Relaxed surfaces of Hf2AlC (P63/mmc)

Miller indices refer to the conventional cell with roughly a = 3.3 Å, c = 14.4 Å. A slab's termination, or an adsorbate's site, needn't be the most stable one. Unless it was free, the lattice is the bulk crystal's, which may come from another functional.

A (10-10) slab (6 Al, 6 C and 12 Hf atoms), relaxed in r2SCAN:
24
Lattice="3.2641 0 0 0 14.3444 0 0 0 24.4226" pbc="T T F"
Al 1.632 3.586 8.067
Hf 0 1.248 8.575
Hf 0 5.924 8.575
C 1.632 7.23 9.332
C 1.632 14.286 9.332
Al 0 3.586 10.44
Hf 0 8.418 10.356
Hf 0 13.098 10.356
Hf 1.632 1.247 11.268
Hf 1.632 5.925 11.268
Al 1.632 10.758 11.392
C 0 0 12.211
C 0 7.172 12.211
Al 1.632 3.586 13.031
Hf 1.632 8.419 13.154
Hf 1.632 13.097 13.154
Al 0 10.758 13.982
Hf 0 1.246 14.066
Hf 0 5.926 14.066
C 1.632 0.058 15.091
C 1.632 7.114 15.091
Hf 0 8.42 15.847
Hf 0 13.096 15.847
Al 1.632 10.758 16.356

A (10-10) slab with H added as an adsorbate (12 Al, 12 C, 1 H and 24 Hf atoms), relaxed in r2SCAN with the first 26 atoms held:
49
Lattice="6.5282 0 0 0 14.3444 0 0 0 24.4226" pbc="T T F"
Al 1.632 3.586 6.817
Al 4.896 3.586 6.817
Hf 0 1.248 7.325
Hf 3.264 1.248 7.325
Hf 0 5.924 7.325
Hf 3.264 5.924 7.325
C 1.632 7.23 8.082
C 4.896 7.23 8.082
C 1.632 14.286 8.082
C 4.896 14.286 8.082
Hf 0 8.418 9.106
Hf 3.264 8.418 9.106
Hf 0 13.098 9.106
Hf 3.264 13.098 9.106
Al 0 3.586 9.19
Al 3.264 3.586 9.19
Hf 1.632 1.247 10.018
Hf 4.896 1.247 10.018
Hf 1.632 5.925 10.018
Hf 4.896 5.925 10.018
Al 1.632 10.758 10.142
Al 4.896 10.758 10.142
C 0 0 10.961
C 3.264 0 10.961
C 0 7.172 10.961
C 3.264 7.172 10.961
Al 1.632 3.593 11.778
Al 4.896 3.587 11.772
Hf 1.632 8.416 11.895
Hf 4.896 8.423 11.914
Hf 1.632 13.107 11.9
Hf 4.896 13.093 11.911
Al 0.034 10.752 12.681
Al 3.231 10.752 12.68
Hf 3.266 1.253 12.815
Hf 6.527 1.253 12.815
Hf 3.269 5.928 12.82
Hf 6.523 5.927 12.82
C 1.632 0.077 13.832
C 1.632 7.11 13.813
C 4.896 0.085 13.856
C 4.896 7.104 13.853
Hf 0.017 8.433 14.575
Hf 3.247 8.433 14.575
Hf 0.007 13.104 14.587
Hf 3.257 13.104 14.587
Al 1.632 10.836 15.009
Al 4.896 10.766 15.034
H 1.632 9.118 15.794

A (10-10) slab with H added as an adsorbate (12 Al, 12 C, 1 H and 24 Hf atoms), relaxed in r2SCAN with the first 26 atoms held:
49
Lattice="6.5282 0 0 0 14.3444 0 0 0 24.4226" pbc="T T F"
Al 1.632 3.586 6.817
Al 4.896 3.586 6.817
Hf 0 1.248 7.325
Hf 3.264 1.248 7.325
Hf 0 5.924 7.325
Hf 3.264 5.924 7.325
C 1.632 7.23 8.082
C 4.896 7.23 8.082
C 1.632 14.286 8.082
C 4.896 14.286 8.082
Hf 0 8.418 9.106
Hf 3.264 8.418 9.106
Hf 0 13.098 9.106
Hf 3.264 13.098 9.106
Al 0 3.586 9.19
Al 3.264 3.586 9.19
Hf 1.632 1.247 10.018
Hf 4.896 1.247 10.018
Hf 1.632 5.925 10.018
Hf 4.896 5.925 10.018
Al 1.632 10.758 10.142
Al 4.896 10.758 10.142
C 0 0 10.961
C 3.264 0 10.961
C 0 7.172 10.961
C 3.264 7.172 10.961
Al 1.603 3.587 11.781
Al 4.925 3.587 11.781
Hf 1.631 8.419 11.893
Hf 4.897 8.419 11.893
Hf 1.628 13.1 11.894
Hf 4.9 13.1 11.894
Al 3.264 10.752 12.71
Hf 0 1.247 12.812
Hf 3.264 1.233 12.826
Hf 0 5.934 12.821
Hf 3.264 5.927 12.823
Al 0 10.768 12.753
C 1.645 0.046 13.835
C 4.883 0.046 13.835
C 1.655 7.12 13.844
C 4.873 7.12 13.844
Hf 0 8.43 14.57
Hf 3.264 8.446 14.587
Hf 3.264 13.038 14.594
Hf 0 13.13 14.596
Al 1.513 10.754 15.174
Al 5.015 10.754 15.174
H 0 9.74 16.058
